Relaxed structures from a DFT study of Al at the (11-24)[1-100] symmetric tilt grain boundary in hcp Ru

They can include metastable forms and reference structures, such as a clean host or a free molecule. Learned potentials proposed many of the starting structures, and made any amorphous part.

A slab (AlRu119, net moment 4.3 μB), relaxed in r2SCAN with the first 20 atoms held:
120
Lattice="4.6836 -6.8859 0 4.6836 6.8859 0 0 0 37.31" pbc="T T F"
Ru 4.282 -0.715 16.455
Ru 2.748 2.728 16.455
Ru 7.431 2.728 16.455
Ru 4.282 6.171 16.455
Ru 5.079 -5.176 17.073
Ru 1.951 -1.733 17.073
Ru 6.635 -1.733 17.073
Ru 5.079 1.71 17.073
Ru 4.288 -2.728 18.237
Ru 2.741 0.715 18.237
Ru 7.425 0.715 18.237
Ru 4.289 4.158 18.237
Ru 5.077 -5.18 19.399
Ru 1.953 -1.737 19.399
Ru 6.638 -1.737 19.399
Ru 5.076 1.706 19.399
Ru 4.279 -0.718 20.015
Ru 2.751 2.725 20.015
Ru 7.434 2.725 20.015
Ru 4.279 6.168 20.015
Ru 2.739 1.695 6.521
Ru 7.445 1.72 6.529
Ru 4.3 5.189 6.5
Ru 5.077 -6.188 7.235
Ru 1.932 -2.821 7.279
Ru 6.687 -2.774 7.331
Ru 5.042 0.731 7.278
Ru 4.322 -3.804 8.005
Ru 2.744 -0.37 8.028
Ru 7.389 -0.368 7.999
Ru 4.302 3.095 7.98
Ru 5.049 -1.422 8.808
Ru 1.946 1.996 8.881
Ru 6.616 1.988 8.884
Ru 5.084 5.464 8.872
Ru 4.295 -5.933 9.683
Ru 2.743 -2.511 9.69
Ru 7.426 -2.516 9.717
Ru 4.293 0.927 9.699
Ru 5.077 -3.569 10.534
Ru 1.963 -0.136 10.542
Ru 6.632 -0.138 10.54
Ru 5.066 3.323 10.544
Ru 4.297 -1.187 11.354
Ru 2.736 2.248 11.378
Ru 7.418 2.243 11.367
Ru 4.295 5.704 11.371
Ru 5.084 -5.686 12.214
Ru 1.948 -2.251 12.212
Ru 6.626 -2.247 12.221
Ru 5.087 1.198 12.219
Ru 4.299 -3.31 13.049
Ru 2.73 0.122 13.045
Ru 7.411 0.131 13.053
Ru 4.301 3.57 13.051
Ru 5.074 -0.923 13.898
Ru 1.955 2.52 13.901
Ru 6.638 2.521 13.903
Ru 5.078 5.966 13.899
Ru 4.259 -5.43 14.677
Ru 2.77 -1.987 14.675
Ru 7.455 -1.986 14.681
Ru 4.259 1.459 14.678
Ru 5.048 -3.055 15.613
Ru 1.984 0.388 15.612
Ru 6.666 0.386 15.611
Ru 5.049 3.832 15.616
Ru 5.048 -3.055 20.854
Ru 1.983 0.388 20.855
Ru 6.668 0.389 20.855
Ru 5.046 3.832 20.856
Ru 4.259 -5.438 21.795
Ru 2.77 -1.994 21.797
Ru 7.455 -1.995 21.796
Ru 4.259 1.447 21.795
Ru 5.074 -0.932 22.577
Ru 1.955 2.509 22.578
Ru 6.64 2.512 22.574
Ru 5.075 5.953 22.578
Ru 4.304 -3.318 23.424
Ru 2.725 0.126 23.427
Ru 7.411 0.126 23.428
Ru 4.302 3.569 23.427
Ru 5.082 -5.685 24.245
Ru 1.946 -2.24 24.247
Ru 6.631 -2.238 24.243
Ru 5.085 1.204 24.237
Ru 4.294 -1.199 25.107
Ru 2.735 2.249 25.11
Ru 7.424 2.245 25.105
Ru 4.293 5.683 25.118
Ru 5.078 -3.581 25.933
Ru 1.953 -0.136 25.949
Ru 6.638 -0.138 25.94
Ru 5.073 3.307 25.942
Ru 4.291 0.926 26.747
Ru 4.302 -5.961 26.772
Ru 2.732 -2.51 26.776
Ru 7.413 -2.518 26.788
Ru 5.074 -1.437 27.598
Ru 1.943 1.998 27.59
Ru 6.647 2.014 27.585
Ru 5.081 5.431 27.621
Ru 4.291 -3.836 28.449
Ru 2.739 -0.395 28.474
Ru 7.427 -0.383 28.456
Ru 4.291 3.046 28.476
Ru 5.085 0.703 29.225
Ru 5.064 -6.204 29.327
Ru 1.992 -2.744 29.335
Ru 6.646 -2.729 29.338
Ru 7.41 1.753 30.036
Ru 4.318 -1.717 30.069
Ru 2.687 1.76 30.059
Ru 4.295 5.168 30.064
Ru 5.078 -4.119 30.824
Ru 1.921 -0.687 30.841
Ru 6.622 -0.611 30.849
Ru 5.11 2.745 30.859
Al 4.179 0.342 31.613

A slab (AlRu119, net moment 8.4 μB), relaxed in r2SCAN with the first 20 atoms held:
120
Lattice="4.6836 -6.8859 0 4.6836 6.8859 0 0 0 37.31" pbc="T T F"
Ru 4.282 -0.715 16.455
Ru 2.748 2.728 16.455
Ru 7.431 2.728 16.455
Ru 4.282 6.171 16.455
Ru 5.079 -5.176 17.073
Ru 1.951 -1.733 17.073
Ru 6.635 -1.733 17.073
Ru 5.079 1.71 17.073
Ru 4.288 -2.728 18.237
Ru 2.741 0.715 18.237
Ru 7.425 0.715 18.237
Ru 4.289 4.158 18.237
Ru 5.077 -5.18 19.399
Ru 1.953 -1.737 19.399
Ru 6.638 -1.737 19.399
Ru 5.076 1.706 19.399
Ru 4.279 -0.718 20.015
Ru 2.751 2.725 20.015
Ru 7.434 2.725 20.015
Ru 4.279 6.168 20.015
Ru 4.288 -1.723 6.493
Ru 2.744 1.719 6.493
Ru 7.428 1.719 6.493
Ru 4.288 5.163 6.493
Ru 5.06 -6.206 7.266
Ru 1.97 -2.763 7.266
Ru 6.654 -2.763 7.266
Ru 5.06 0.68 7.266
Ru 4.314 -3.808 7.983
Ru 2.715 -0.365 7.982
Ru 7.399 -0.365 7.982
Ru 4.314 3.078 7.983
Ru 5.087 -1.439 8.863
Ru 1.944 2.004 8.863
Ru 6.628 2.004 8.863
Ru 5.087 5.447 8.863
Ru 4.294 -5.951 9.701
Ru 2.736 -2.508 9.701
Ru 7.42 -2.508 9.701
Ru 4.294 0.935 9.701
Ru 5.073 -3.574 10.541
Ru 1.957 -0.131 10.541
Ru 6.641 -0.131 10.541
Ru 5.073 3.312 10.541
Ru 4.295 -1.192 11.364
Ru 2.735 2.251 11.364
Ru 7.418 2.251 11.364
Ru 4.295 5.694 11.364
Ru 5.087 -5.692 12.215
Ru 1.944 -2.248 12.215
Ru 6.628 -2.248 12.215
Ru 5.087 1.194 12.215
Ru 4.302 -3.312 13.053
Ru 2.728 0.131 13.053
Ru 7.412 0.131 13.053
Ru 4.302 3.574 13.053
Ru 5.075 -0.923 13.898
Ru 1.955 2.52 13.898
Ru 6.639 2.52 13.898
Ru 5.075 5.963 13.898
Ru 4.259 -5.43 14.676
Ru 2.771 -1.987 14.677
Ru 7.455 -1.987 14.676
Ru 4.259 1.456 14.676
Ru 5.048 -3.056 15.612
Ru 1.982 0.387 15.612
Ru 6.666 0.386 15.612
Ru 5.048 3.829 15.612
Ru 5.046 -3.054 20.854
Ru 1.984 0.389 20.855
Ru 6.668 0.391 20.852
Ru 5.046 3.831 20.857
Ru 4.257 -5.436 21.792
Ru 2.771 -1.994 21.796
Ru 7.456 -1.991 21.795
Ru 4.26 1.448 21.798
Ru 5.077 -0.929 22.573
Ru 1.956 2.51 22.574
Ru 6.639 2.513 22.574
Ru 5.075 5.955 22.576
Ru 4.302 -3.315 23.423
Ru 2.725 0.125 23.425
Ru 7.412 0.117 23.434
Ru 4.302 3.563 23.436
Ru 5.082 -5.682 24.244
Ru 1.948 -2.242 24.245
Ru 6.629 -2.242 24.244
Ru 5.083 1.201 24.249
Ru 4.293 -1.203 25.111
Ru 2.737 2.25 25.099
Ru 7.419 2.246 25.109
Ru 4.297 5.688 25.113
Ru 5.075 -3.577 25.928
Ru 1.954 -0.136 25.941
Ru 6.641 -0.138 25.938
Ru 5.077 3.307 25.937
Ru 4.301 -5.959 26.779
Ru 2.731 -2.509 26.778
Ru 7.416 -2.523 26.772
Ru 4.293 0.93 26.78
Ru 5.077 -1.44 27.595
Ru 1.956 2.011 27.583
Ru 6.631 2.005 27.601
Ru 5.081 5.45 27.61
Ru 4.302 -3.835 28.447
Ru 2.756 -0.406 28.452
Ru 7.426 -0.367 28.454
Ru 4.272 3.056 28.451
Ru 5.023 -6.215 29.332
Ru 1.988 -2.749 29.318
Ru 6.628 -2.734 29.268
Ru 5.067 0.683 29.316
Ru 4.335 -1.702 30.036
Ru 7.415 1.742 30.049
Ru 4.286 5.175 30.052
Al 2.71 1.72 30.178
Ru 5.069 -4.082 30.834
Ru 1.903 -0.717 30.829
Ru 6.655 -0.673 30.829
Ru 5.134 2.788 30.82

A slab (AlRu119, net moment 4.4 μB), relaxed in r2SCAN with the first 20 atoms held:
120
Lattice="4.6836 -6.8859 0 4.6836 6.8859 0 0 0 37.31" pbc="T T F"
Ru 4.282 -0.715 16.455
Ru 2.748 2.728 16.455
Ru 7.431 2.728 16.455
Ru 4.282 6.171 16.455
Ru 5.079 -5.176 17.073
Ru 1.951 -1.733 17.073
Ru 6.635 -1.733 17.073
Ru 5.079 1.71 17.073
Ru 4.288 -2.728 18.237
Ru 2.741 0.715 18.237
Ru 7.425 0.715 18.237
Ru 4.289 4.158 18.237
Ru 5.077 -5.18 19.399
Ru 1.953 -1.737 19.399
Ru 6.638 -1.737 19.399
Ru 5.076 1.706 19.399
Ru 4.279 -0.718 20.015
Ru 2.751 2.725 20.015
Ru 7.434 2.725 20.015
Ru 4.279 6.168 20.015
Al 4.251 -1.73 6.5
Ru 2.731 1.713 6.49
Ru 7.431 1.68 6.501
Ru 4.28 5.185 6.483
Ru 5.07 -6.212 7.241
Ru 1.937 -2.814 7.248
Ru 5.049 0.723 7.235
Ru 6.674 -2.762 7.282
Ru 4.319 -3.835 7.976
Ru 2.707 -0.359 8.028
Ru 7.394 -0.366 8.007
Ru 4.293 3.086 7.982
Ru 5.089 -1.414 8.908
Ru 1.943 2.023 8.862
Ru 6.628 1.997 8.865
Ru 5.085 5.448 8.855
Ru 4.293 -5.945 9.688
Ru 2.742 -2.511 9.68
Ru 7.421 -2.506 9.707
Ru 4.294 0.929 9.687
Ru 5.068 -3.57 10.527
Ru 1.956 -0.137 10.546
Ru 5.072 3.31 10.535
Ru 6.647 -0.126 10.553
Ru 4.29 -1.189 11.378
Ru 2.734 2.247 11.365
Ru 7.419 2.247 11.361
Ru 4.3 5.698 11.366
Ru 5.086 -5.691 12.214
Ru 1.949 -2.248 12.207
Ru 6.628 -2.247 12.218
Ru 5.084 1.197 12.217
Ru 2.729 0.128 13.047
Ru 4.3 3.567 13.044
Ru 4.302 -3.31 13.053
Ru 7.415 0.132 13.057
Ru 5.076 -0.921 13.903
Ru 1.955 2.521 13.9
Ru 6.638 2.521 13.897
Ru 5.077 5.963 13.897
Ru 4.261 -5.429 14.676
Ru 2.769 -1.987 14.675
Ru 7.456 -1.986 14.68
Ru 4.258 1.46 14.679
Ru 5.047 -3.056 15.612
Ru 1.983 0.387 15.611
Ru 6.667 0.387 15.612
Ru 5.049 3.832 15.614
Ru 5.047 -3.054 20.855
Ru 1.984 0.388 20.855
Ru 6.668 0.388 20.855
Ru 5.046 3.832 20.855
Ru 4.259 -5.437 21.796
Ru 2.771 -1.994 21.796
Ru 7.455 -1.994 21.796
Ru 4.26 1.449 21.796
Ru 5.075 -0.932 22.577
Ru 1.956 2.511 22.577
Ru 6.64 2.511 22.577
Ru 5.075 5.954 22.577
Ru 4.304 -3.317 23.426
Ru 2.727 0.126 23.426
Ru 7.41 0.126 23.426
Ru 4.304 3.569 23.427
Ru 5.084 -5.683 24.243
Ru 1.947 -2.24 24.243
Ru 6.63 -2.24 24.243
Ru 5.084 1.203 24.243
Ru 4.295 -1.198 25.111
Ru 2.736 2.245 25.111
Ru 7.42 2.245 25.111
Ru 4.295 5.688 25.111
Ru 5.078 -3.579 25.938
Ru 1.953 -0.136 25.938
Ru 6.636 -0.136 25.938
Ru 5.077 3.307 25.938
Ru 4.3 -5.955 26.77
Ru 2.73 -2.512 26.77
Ru 7.413 -2.512 26.77
Ru 4.301 0.931 26.77
Ru 5.08 -1.442 27.603
Ru 1.95 2.001 27.603
Ru 6.634 2.001 27.603
Ru 5.08 5.444 27.603
Ru 4.288 -3.831 28.451
Ru 2.743 -0.389 28.452
Ru 7.426 -0.389 28.452
Ru 4.288 3.055 28.452
Ru 5.058 -6.192 29.32
Ru 1.971 -2.748 29.319
Ru 6.655 -2.748 29.319
Ru 5.058 0.694 29.32
Ru 4.313 -1.701 30.047
Ru 2.717 1.741 30.047
Ru 7.401 1.741 30.047
Ru 4.313 5.184 30.047
Ru 5.083 -4.108 30.817
Ru 1.948 -0.664 30.817
Ru 6.632 -0.664 30.817
Ru 5.083 2.778 30.817

A slab (AlRu119, net moment 1.5 μB), relaxed in r2SCAN with the first 20 atoms held:
120
Lattice="4.6836 -6.8859 0 4.6836 6.8859 0 0 0 37.31" pbc="T T F"
Ru 4.282 -0.715 16.455
Ru 2.748 2.728 16.455
Ru 7.431 2.728 16.455
Ru 4.282 6.171 16.455
Ru 5.079 -5.176 17.073
Ru 1.951 -1.733 17.073
Ru 6.635 -1.733 17.073
Ru 5.079 1.71 17.073
Ru 4.288 -2.728 18.237
Ru 2.741 0.715 18.237
Ru 7.425 0.715 18.237
Ru 4.289 4.158 18.237
Ru 5.077 -5.18 19.399
Ru 1.953 -1.737 19.399
Ru 6.638 -1.737 19.399
Ru 5.076 1.706 19.399
Ru 4.279 -0.718 20.015
Ru 2.751 2.725 20.015
Ru 7.434 2.725 20.015
Ru 4.279 6.168 20.015
Ru 2.734 1.694 6.519
Ru 7.444 1.719 6.529
Ru 4.301 5.191 6.5
Ru 5.079 -6.187 7.232
Ru 1.931 -2.821 7.278
Ru 6.688 -2.775 7.33
Ru 5.042 0.734 7.276
Ru 4.322 -3.805 8.005
Ru 2.744 -0.372 8.031
Ru 7.388 -0.368 8.002
Ru 4.301 3.097 7.986
Ru 5.05 -1.421 8.807
Ru 1.947 1.997 8.88
Ru 6.616 1.988 8.884
Ru 5.085 5.463 8.871
Ru 4.295 -5.933 9.683
Ru 2.743 -2.511 9.689
Ru 7.426 -2.515 9.716
Ru 4.294 0.928 9.699
Ru 5.077 -3.569 10.534
Ru 1.963 -0.136 10.541
Ru 6.632 -0.138 10.541
Ru 5.066 3.323 10.544
Ru 4.297 -1.187 11.354
Ru 2.736 2.248 11.379
Ru 7.418 2.243 11.367
Ru 4.296 5.705 11.371
Ru 5.084 -5.686 12.213
Ru 1.948 -2.251 12.212
Ru 6.626 -2.247 12.22
Ru 5.087 1.198 12.219
Ru 4.299 -3.31 13.049
Ru 2.73 0.122 13.045
Ru 7.411 0.131 13.053
Ru 4.301 3.57 13.051
Ru 5.074 -0.923 13.897
Ru 1.956 2.521 13.901
Ru 6.638 2.521 13.902
Ru 5.078 5.966 13.899
Ru 4.259 -5.43 14.677
Ru 2.77 -1.987 14.675
Ru 7.455 -1.986 14.681
Ru 4.259 1.459 14.678
Ru 5.048 -3.055 15.613
Ru 1.984 0.388 15.611
Ru 6.666 0.386 15.611
Ru 5.049 3.832 15.616
Ru 5.048 -3.055 20.854
Ru 1.983 0.388 20.855
Ru 6.668 0.389 20.854
Ru 5.046 3.832 20.856
Ru 4.259 -5.438 21.795
Ru 2.77 -1.994 21.797
Ru 7.455 -1.995 21.796
Ru 4.259 1.447 21.795
Ru 5.074 -0.932 22.577
Ru 1.955 2.509 22.578
Ru 6.64 2.513 22.574
Ru 5.075 5.953 22.577
Ru 4.304 -3.318 23.424
Ru 2.725 0.126 23.427
Ru 7.411 0.126 23.428
Ru 4.302 3.569 23.427
Ru 5.082 -5.685 24.245
Ru 1.946 -2.24 24.247
Ru 6.631 -2.238 24.243
Ru 5.085 1.204 24.237
Ru 4.294 -1.199 25.107
Ru 2.735 2.249 25.11
Ru 7.424 2.244 25.105
Ru 4.293 5.683 25.118
Ru 5.078 -3.581 25.933
Ru 1.954 -0.136 25.949
Ru 6.638 -0.137 25.94
Ru 5.074 3.307 25.942
Ru 4.291 0.926 26.747
Ru 4.302 -5.962 26.772
Ru 2.732 -2.51 26.776
Ru 7.413 -2.518 26.788
Ru 5.074 -1.437 27.598
Ru 1.944 1.998 27.591
Ru 6.648 2.013 27.585
Ru 5.082 5.43 27.621
Ru 4.292 -3.837 28.451
Ru 2.739 -0.395 28.475
Ru 7.427 -0.384 28.456
Ru 4.291 3.046 28.476
Ru 5.084 0.703 29.224
Ru 5.064 -6.207 29.326
Ru 1.993 -2.744 29.335
Ru 6.645 -2.729 29.335
Ru 7.411 1.755 30.04
Ru 4.319 -1.717 30.067
Ru 2.688 1.762 30.062
Ru 4.296 5.167 30.063
Ru 5.075 -4.121 30.825
Ru 1.919 -0.687 30.841
Ru 6.621 -0.608 30.85
Ru 5.11 2.744 30.859
Al 4.178 0.34 31.613
